Relaxed point defects in TeMg2Se4Cd3 (I-4m2)

Each is one defect in a periodic cell, named by the atoms that it adds and removes. Nearby atoms may have rearranged, and its site needn't be the most stable one. Unless it was free, the lattice is the bulk crystal's, which may come from another functional.

One Te vacancy (Cd27Mg18Se36Te8), relaxed in r2SCAN+rVV10:
89
Lattice="13.0351 0 0 13.0351 13.0351 0 -6.5176 -6.5176 15.2651" pbc="T T T"
Te 13.035 4.24 0.026
Te 4.333 4.333 0
Te 8.702 4.333 0
Te 8.702 8.702 0
Te 17.368 8.702 0
Te 13.035 8.795 0.026
Mg 13.035 1.831 1.446
Mg 13.035 11.204 1.446
Mg 13.035 6.518 1.649
Mg 4.328 2.152 1.697
Mg 8.707 2.152 1.697
Mg 8.691 6.518 1.68
Mg 17.379 6.518 1.68
Mg 17.363 10.883 1.697
Mg 21.742 10.883 1.697
Se 10.94 2.106 3.008
Se 15.131 2.106 3.008
Se 10.94 10.929 3.008
Se 15.131 10.929 3.008
Se 6.518 2.153 3.079
Se 6.518 6.518 3.083
Se 10.877 6.518 3.066
Se 15.193 6.518 3.066
Se 19.553 10.882 3.079
Cd 10.916 4.299 4.536
Cd 15.154 4.299 4.536
Cd 10.916 8.737 4.536
Cd 15.154 8.737 4.536
Cd 2.147 0 4.631
Cd 6.518 0 4.638
Cd 10.888 0 4.631
Cd 6.518 4.335 4.601
Cd 19.553 8.7 4.601
Se 4.329 0 6.135
Se 8.706 0 6.135
Se 8.729 4.327 6.064
Se 13.035 4.33 6.126
Se 17.342 4.327 6.064
Se 8.729 8.708 6.064
Se 13.035 8.705 6.126
Se 17.342 8.708 6.064
Se 0 0 6.196
Cd 4.327 -2.19 7.633
Cd 8.708 -2.19 7.633
Cd 4.327 2.19 7.633
Cd 8.708 2.19 7.633
Cd 8.71 6.518 7.565
Cd 13.035 6.518 7.633
Cd 17.36 6.518 7.565
Cd 0 -2.192 7.7
Cd 13.035 2.192 7.7
Se 6.518 -2.189 9.13
Se 6.518 2.189 9.13
Se 6.518 6.518 9.069
Se 10.848 6.518 9.139
Se 15.222 6.518 9.139
Se -2.191 -2.211 9.201
Se 2.191 -2.211 9.201
Se 10.844 2.211 9.201
Se 15.226 2.211 9.201
Cd 6.518 -4.371 10.634
Cd 6.518 0 10.627
Cd 6.518 4.371 10.634
Cd -2.219 -4.399 10.729
Cd 2.219 -4.399 10.729
Cd 2.182 0 10.664
Cd 10.853 0 10.664
Cd 10.816 4.399 10.729
Cd 15.254 4.399 10.729
Se 0 -4.36 12.199
Se 0 0 12.182
Se 4.365 0 12.186
Se 8.67 0 12.186
Se 13.035 4.36 12.199
Se -4.411 -4.422 12.257
Se 4.411 -4.422 12.257
Se 8.624 4.422 12.257
Se 17.447 4.422 12.257
Mg 0 -2.174 13.585
Mg 4.365 -2.19 13.568
Mg 8.67 -2.19 13.568
Mg 4.365 2.19 13.568
Mg 8.67 2.19 13.568
Mg 13.035 2.174 13.585
Mg 13.035 6.518 13.616
Mg 8.349 6.518 13.819
Mg 17.721 6.518 13.819
Te 10.758 6.518 15.239
Te 15.313 6.518 15.239
